Relaxed structures from a DFT study of Mo(CO)6 adsorbed on amorphous Si2N2O with 1.7 NH2, 3.4 OH and 3.4 NH per nm²

They can include metastable forms and reference structures, such as a clean host or a free molecule. Learned potentials proposed many of the starting structures, and made any amorphous part.

A slab (C6H24MoN38O24Si35), relaxed in r2SCAN+rVV10 with the first 43 atoms held:
128
Lattice="10.922 0 0 0.0679 10.7905 0 0 0 33" pbc="T T F"
H 0.708 9.594 5
H 10.115 7.177 5.79
N 0.896 10.101 5.853
H 7.609 5.787 5.981
H 4.85 7.588 6.139
H 3.106 3.447 6.18
H 0.412 4.178 6.151
H 6.426 8.573 6.28
H 3.903 5.499 6.486
H 7.761 3.693 6.649
O 9.733 1.228 6.785
H 4.053 0.94 6.923
N 7.094 8.241 6.956
Si 10.594 10.637 6.956
N 2.712 3.195 7.079
Si 4.576 6.609 7.206
Si 7.427 6.565 7.23
Si 10.137 7.73 7.165
N 9.49 9.339 7.226
N 7.232 0.273 7.261
Si 1.631 9.395 7.302
H 3.095 9.39 7.338
N 7.762 3.068 7.436
Si 1.142 3.917 7.402
H 6.286 0.528 7.525
Si 8.35 1.5 7.583
N 0.922 7.84 7.628
Si 3.59 1.934 7.909
Si 7.85 9.495 7.861
N 6.018 6.035 8.082
N 8.939 6.819 8.06
N 0.775 10.541 8.269
N 3.588 7.161 8.469
O 0.424 2.97 8.571
N 1.164 5.246 8.554
Si 1.85 6.815 8.665
O 4.874 2.335 8.835
O 2.588 1.441 9.069
Si 8.107 3.356 9.133
N 8.503 1.684 9.304
N 9.365 4.446 9.44
Si 9.002 6.091 9.548
Si 0.161 4.258 9.594
Si 1.458 0.44 9.607
N 7.652 9.658 9.614
Si 6.163 5.469 9.731
N 6.686 3.829 9.955
Si 3.834 7.18 10.186
Si 7.763 0.538 10.257
Si 5.565 2.567 10.293
O 10.338 6.613 10.283
N 2.103 7.259 10.346
O 2.452 10.038 10.271
N 7.523 6.315 10.392
O 4.798 5.895 10.502
N 0.432 1.041 10.884
N 6.265 1.108 10.973
O 4.389 8.382 11.134
Si 1.809 8.783 11.067
N 0.139 9.112 11.078
O 4.594 3.364 11.302
N 0.433 4.018 11.315
Si 7.957 9.211 11.326
Si 10.429 7.641 11.546
N 8.797 10.73 11.537
Si 10.464 10.617 11.68
Si 0.838 2.417 11.862
Si 8.012 6.418 12.033
N 8.833 7.921 11.977
N 2.453 2.225 12.332
N 6.635 9.332 12.431
Si 5.928 0.183 12.467
Si 3.68 3.372 12.61
N 8.995 5.149 12.726
Si 10.752 5.07 12.694
N 0.372 6.736 12.689
N 2.312 8.676 12.719
Si 3.987 8.977 12.656
N 4.313 10.682 12.771
O 3.177 4.817 13.121
O 10.895 2.156 13.251
N 6.918 6.461 13.323
O 10.718 10.483 13.313
Si 3.246 1.128 13.43
O 6.607 1.026 13.704
Si 6.437 8.091 13.722
O 6.734 3.756 13.84
Si 1.375 7.665 13.768
N 4.364 2.424 13.892
N 4.765 8.178 13.933
Si 7.746 5.027 13.973
N 0.595 4.573 14.149
Si 0.325 0.898 14.231
Si 6.019 2.39 14.376
H 4.23 7.425 14.36
H 10.854 9.16 14.445
N 2.004 0.692 14.526
H 0.309 3.691 14.543
Si 2.232 5.002 14.473
N 2.333 6.672 14.796
O 0.476 8.477 14.868
O 7.205 8.543 15.1
H 8.088 8.19 15.239
H 2.212 0.015 15.251
H 3.333 3.378 15.465
N 8.39 5.092 15.534
H 9.353 5.375 15.649
H 9.534 0.971 15.654
O 10.495 0.999 15.659
O 2.771 4.125 15.728
H 2.114 6.897 15.761
N 6.346 2.297 16.051
O 5.387 5.683 16.083
H 8.131 4.384 16.205
O 4.533 10.363 16.251
H 6.169 1.41 16.499
H 5.998 3.044 16.636
C 5.231 6.513 16.853
C 4.691 9.456 16.931
O 8.109 8.523 18.148
O 1.839 7.307 18.198
C 6.99 8.319 18.214
C 2.954 7.548 18.261
Mo 4.963 7.949 18.293
C 5.244 6.526 19.749
C 4.71 9.353 19.772
O 5.398 5.746 20.568
O 4.569 10.135 20.592

A slab (C6H24MoN38O24Si35), relaxed in r2SCAN+rVV10 with the first 43 atoms held:
128
Lattice="10.922 0 0 0.0679 10.7905 0 0 0 33" pbc="T T F"
H 0.708 9.594 5
H 10.115 7.177 5.79
N 0.896 10.101 5.853
H 7.609 5.787 5.981
H 4.85 7.588 6.139
H 3.106 3.447 6.18
H 0.412 4.178 6.151
H 6.426 8.573 6.28
H 3.903 5.499 6.486
H 7.761 3.693 6.649
O 9.733 1.228 6.785
H 4.053 0.94 6.923
N 7.094 8.241 6.956
Si 10.594 10.637 6.956
N 2.712 3.195 7.079
Si 4.576 6.609 7.206
Si 7.427 6.565 7.23
Si 10.137 7.73 7.165
N 9.49 9.339 7.226
N 7.232 0.273 7.261
Si 1.631 9.395 7.302
H 3.095 9.39 7.338
N 7.762 3.068 7.436
Si 1.142 3.917 7.402
H 6.286 0.528 7.525
Si 8.35 1.5 7.583
N 0.922 7.84 7.628
Si 3.59 1.934 7.909
Si 7.85 9.495 7.861
N 6.018 6.035 8.082
N 8.939 6.819 8.06
N 0.775 10.541 8.269
N 3.588 7.161 8.469
O 0.424 2.97 8.571
N 1.164 5.246 8.554
Si 1.85 6.815 8.665
O 4.874 2.335 8.835
O 2.588 1.441 9.069
Si 8.107 3.356 9.133
N 8.503 1.684 9.304
N 9.365 4.446 9.44
Si 9.002 6.091 9.548
Si 0.161 4.258 9.594
Si 1.458 0.44 9.607
N 7.651 9.659 9.614
Si 6.162 5.468 9.73
N 6.686 3.829 9.955
Si 3.834 7.18 10.186
Si 7.763 0.538 10.257
Si 5.565 2.567 10.293
O 10.338 6.611 10.286
N 2.103 7.258 10.346
O 2.451 10.037 10.27
N 7.523 6.314 10.388
O 4.798 5.896 10.501
N 0.432 1.042 10.884
N 6.265 1.109 10.974
O 4.39 8.383 11.133
Si 1.807 8.783 11.066
N 0.137 9.112 11.074
O 4.594 3.365 11.302
N 0.431 4.019 11.317
Si 7.956 9.213 11.328
Si 10.427 7.643 11.547
N 8.797 10.731 11.537
Si 10.464 10.617 11.68
Si 0.838 2.416 11.864
Si 8.008 6.417 12.028
N 8.829 7.919 11.975
N 2.453 2.227 12.333
N 6.636 9.335 12.435
Si 5.928 0.186 12.468
Si 3.681 3.374 12.609
Si 10.752 5.073 12.694
N 8.993 5.151 12.727
N 0.368 6.74 12.692
N 2.311 8.678 12.717
Si 3.987 8.98 12.654
N 4.313 10.686 12.769
O 3.175 4.819 13.12
O 10.898 2.153 13.256
N 6.903 6.455 13.308
O 10.723 10.477 13.309
Si 3.247 1.131 13.43
O 6.606 1.028 13.705
Si 6.437 8.087 13.718
Si 1.375 7.669 13.77
N 4.366 2.428 13.892
O 6.743 3.758 13.866
N 4.764 8.182 13.931
Si 7.744 5.038 13.973
Si 0.327 0.89 14.231
N 0.592 4.576 14.151
Si 6.018 2.389 14.385
H 4.228 7.432 14.361
N 2.007 0.69 14.527
H 0.318 3.682 14.528
Si 2.231 5.005 14.471
H 10.828 9.137 14.474
N 2.334 6.674 14.796
O 0.486 8.476 14.88
O 7.236 8.515 15.086
H 2.216 0.009 15.247
H 7.99 7.965 15.32
H 3.335 3.381 15.461
N 8.404 5.178 15.528
H 9.396 5.365 15.593
H 9.537 0.931 15.655
O 10.497 0.985 15.659
O 2.771 4.126 15.725
H 2.109 6.897 15.76
N 6.333 2.283 16.06
O 5.401 5.675 16.077
H 8.112 4.535 16.249
O 4.543 10.351 16.258
H 6.148 1.396 16.504
H 5.998 3.032 16.65
C 5.243 6.504 16.848
C 4.704 9.445 16.939
O 8.131 8.498 18.143
O 1.857 7.294 18.224
C 7.011 8.3 18.21
C 2.973 7.534 18.276
Mo 4.984 7.932 18.295
C 5.276 6.493 19.731
C 4.744 9.32 19.791
O 5.439 5.7 20.536
O 4.612 10.088 20.625

A slab (C6H24MoN38O24Si35), relaxed in r2SCAN+rVV10 with the first 43 atoms held:
128
Lattice="10.922 0 0 0.0679 10.7905 0 0 0 33" pbc="T T F"
H 0.708 9.594 5
H 10.115 7.177 5.79
N 0.896 10.101 5.853
H 7.609 5.787 5.981
H 4.85 7.588 6.139
H 3.106 3.447 6.18
H 0.412 4.178 6.151
H 6.426 8.573 6.28
H 3.903 5.499 6.486
H 7.761 3.693 6.649
O 9.733 1.228 6.785
H 4.053 0.94 6.923
N 7.094 8.241 6.956
Si 10.594 10.637 6.956
N 2.712 3.195 7.079
Si 4.576 6.609 7.206
Si 7.427 6.565 7.23
Si 10.137 7.73 7.165
N 9.49 9.339 7.226
N 7.232 0.273 7.261
Si 1.631 9.395 7.302
H 3.095 9.39 7.338
N 7.762 3.068 7.436
Si 1.142 3.917 7.402
H 6.286 0.528 7.525
Si 8.35 1.5 7.583
N 0.922 7.84 7.628
Si 3.59 1.934 7.909
Si 7.85 9.495 7.861
N 6.018 6.035 8.082
N 8.939 6.819 8.06
N 0.775 10.541 8.269
N 3.588 7.161 8.469
O 0.424 2.97 8.571
N 1.164 5.246 8.554
Si 1.85 6.815 8.665
O 4.874 2.335 8.835
O 2.588 1.441 9.069
Si 8.107 3.356 9.133
N 8.503 1.684 9.304
N 9.365 4.446 9.44
Si 9.002 6.091 9.548
Si 0.161 4.258 9.594
Si 1.458 0.44 9.607
N 7.652 9.659 9.614
Si 6.163 5.469 9.73
N 6.686 3.83 9.955
Si 3.834 7.18 10.187
Si 7.763 0.539 10.257
Si 5.564 2.567 10.293
O 10.338 6.613 10.284
N 2.103 7.259 10.346
O 2.452 10.038 10.271
N 7.523 6.315 10.39
O 4.798 5.896 10.501
N 0.432 1.042 10.884
N 6.265 1.11 10.975
O 4.388 8.382 11.135
Si 1.809 8.783 11.067
N 0.138 9.113 11.077
O 4.593 3.365 11.302
N 0.432 4.019 11.316
Si 7.956 9.213 11.326
Si 10.428 7.642 11.546
N 8.796 10.731 11.537
Si 10.464 10.617 11.68
Si 0.838 2.417 11.863
Si 8.011 6.419 12.031
N 8.832 7.921 11.976
N 2.453 2.227 12.334
N 6.635 9.334 12.431
Si 5.928 0.185 12.469
Si 3.68 3.374 12.61
Si 10.752 5.071 12.694
N 8.995 5.152 12.726
N 0.371 6.737 12.69
N 2.311 8.677 12.719
Si 3.987 8.979 12.656
N 4.313 10.684 12.771
O 3.175 4.819 13.122
O 10.896 2.156 13.253
N 6.914 6.461 13.317
O 10.72 10.482 13.312
Si 3.246 1.13 13.431
O 6.606 1.027 13.707
Si 6.437 8.09 13.72
O 6.737 3.757 13.841
Si 1.374 7.667 13.77
N 4.364 2.426 13.892
N 4.765 8.181 13.934
Si 7.745 5.031 13.971
N 0.593 4.575 14.15
Si 0.326 0.896 14.232
Si 6.019 2.392 14.378
H 4.23 7.427 14.36
N 2.006 0.692 14.527
H 0.31 3.689 14.539
Si 2.231 5.003 14.473
H 10.846 9.155 14.453
N 2.331 6.673 14.797
O 0.477 8.477 14.871
O 7.213 8.536 15.095
H 2.214 0.015 15.252
H 8.07 8.13 15.255
H 3.335 3.381 15.464
N 8.39 5.116 15.533
H 9.36 5.378 15.636
H 9.534 0.958 15.654
O 10.496 0.995 15.66
O 2.768 4.124 15.727
H 2.114 6.899 15.763
N 6.343 2.308 16.054
O 5.375 5.695 16.068
H 8.125 4.42 16.214
O 4.57 10.38 16.255
H 6.157 1.426 16.509
H 6 3.062 16.632
C 5.233 6.526 16.84
C 4.731 9.474 16.936
O 8.157 8.484 18.102
O 1.866 7.382 18.238
C 7.035 8.298 18.182
C 2.987 7.598 18.285
Mo 5.005 7.959 18.289
C 5.284 6.515 19.724
C 4.807 9.35 19.788
O 5.438 5.722 20.53
O 4.701 10.12 20.624

A slab (C6H24MoN38O24Si35), relaxed in r2SCAN+rVV10 with the first 43 atoms held:
128
Lattice="10.922 0 0 0.0679 10.7905 0 0 0 33" pbc="T T F"
H 0.708 9.594 5
H 10.115 7.177 5.79
N 0.896 10.101 5.853
H 7.609 5.787 5.981
H 4.85 7.588 6.139
H 3.106 3.447 6.18
H 0.412 4.178 6.151
H 6.426 8.573 6.28
H 3.903 5.499 6.486
H 7.761 3.693 6.649
O 9.733 1.228 6.785
H 4.053 0.94 6.923
N 7.094 8.241 6.956
Si 10.594 10.637 6.956
N 2.712 3.195 7.079
Si 4.576 6.609 7.206
Si 7.427 6.565 7.23
Si 10.137 7.73 7.165
N 9.49 9.339 7.226
N 7.232 0.273 7.261
Si 1.631 9.395 7.302
H 3.095 9.39 7.338
N 7.762 3.068 7.436
Si 1.142 3.917 7.402
H 6.286 0.528 7.525
Si 8.35 1.5 7.583
N 0.922 7.84 7.628
Si 3.59 1.934 7.909
Si 7.85 9.495 7.861
N 6.018 6.035 8.082
N 8.939 6.819 8.06
N 0.775 10.541 8.269
N 3.588 7.161 8.469
O 0.424 2.97 8.571
N 1.164 5.246 8.554
Si 1.85 6.815 8.665
O 4.874 2.335 8.835
O 2.588 1.441 9.069
Si 8.107 3.356 9.133
N 8.503 1.684 9.304
N 9.365 4.446 9.44
Si 9.002 6.091 9.548
Si 0.161 4.258 9.594
Si 1.458 0.441 9.607
N 7.65 9.659 9.615
Si 6.162 5.467 9.729
N 6.686 3.829 9.955
Si 3.835 7.181 10.187
Si 7.763 0.538 10.257
Si 5.565 2.566 10.293
O 10.337 6.61 10.287
N 2.103 7.258 10.346
O 2.45 10.037 10.27
N 7.522 6.313 10.385
O 4.797 5.896 10.5
N 0.432 1.042 10.884
N 6.265 1.109 10.975
O 4.39 8.384 11.133
Si 1.806 8.782 11.065
N 0.135 9.111 11.072
O 4.595 3.366 11.303
N 0.429 4.018 11.318
Si 7.955 9.214 11.33
Si 10.424 7.643 11.547
N 8.796 10.732 11.538
Si 10.464 10.616 11.679
Si 0.837 2.416 11.866
Si 8.004 6.416 12.025
N 8.826 7.918 11.974
N 2.454 2.228 12.334
N 6.636 9.337 12.439
Si 5.928 0.187 12.47
Si 3.681 3.375 12.61
Si 10.749 5.074 12.694
N 8.99 5.152 12.73
N 0.366 6.741 12.694
N 2.309 8.679 12.716
Si 3.985 8.982 12.654
N 4.313 10.687 12.769
O 3.173 4.82 13.119
O 10.9 2.151 13.258
N 6.891 6.451 13.297
O 10.725 10.474 13.308
Si 3.247 1.132 13.431
O 6.607 1.03 13.706
Si 6.435 8.084 13.718
Si 1.373 7.671 13.77
N 4.367 2.43 13.893
O 6.753 3.756 13.889
N 4.762 8.185 13.932
Si 7.74 5.047 13.975
Si 0.328 0.885 14.232
N 0.588 4.577 14.152
Si 6.018 2.386 14.392
H 4.224 7.435 14.362
N 2.009 0.69 14.528
H 0.319 3.679 14.523
Si 2.229 5.005 14.47
H 10.813 9.124 14.491
N 2.333 6.675 14.794
O 0.49 8.474 14.887
O 7.249 8.492 15.083
H 2.219 0.007 15.246
H 7.933 7.869 15.352
H 3.333 3.382 15.461
N 8.403 5.24 15.527
H 9.404 5.39 15.575
H 9.537 0.913 15.656
O 10.497 0.977 15.66
O 2.767 4.126 15.725
H 2.101 6.895 15.758
O 5.396 5.649 16.043
N 6.323 2.262 16.067
H 8.101 4.632 16.274
O 4.522 10.313 16.306
H 6.132 1.371 16.501
H 5.995 3.006 16.666
C 5.222 6.463 16.826
C 4.674 9.397 16.975
O 1.815 7.218 18.196
C 6.968 8.231 18.25
O 8.088 8.435 18.202
C 2.931 7.455 18.258
Mo 4.942 7.854 18.301
C 5.222 6.374 19.698
C 4.682 9.199 19.835
O 5.38 5.556 20.477
O 4.537 9.939 20.692
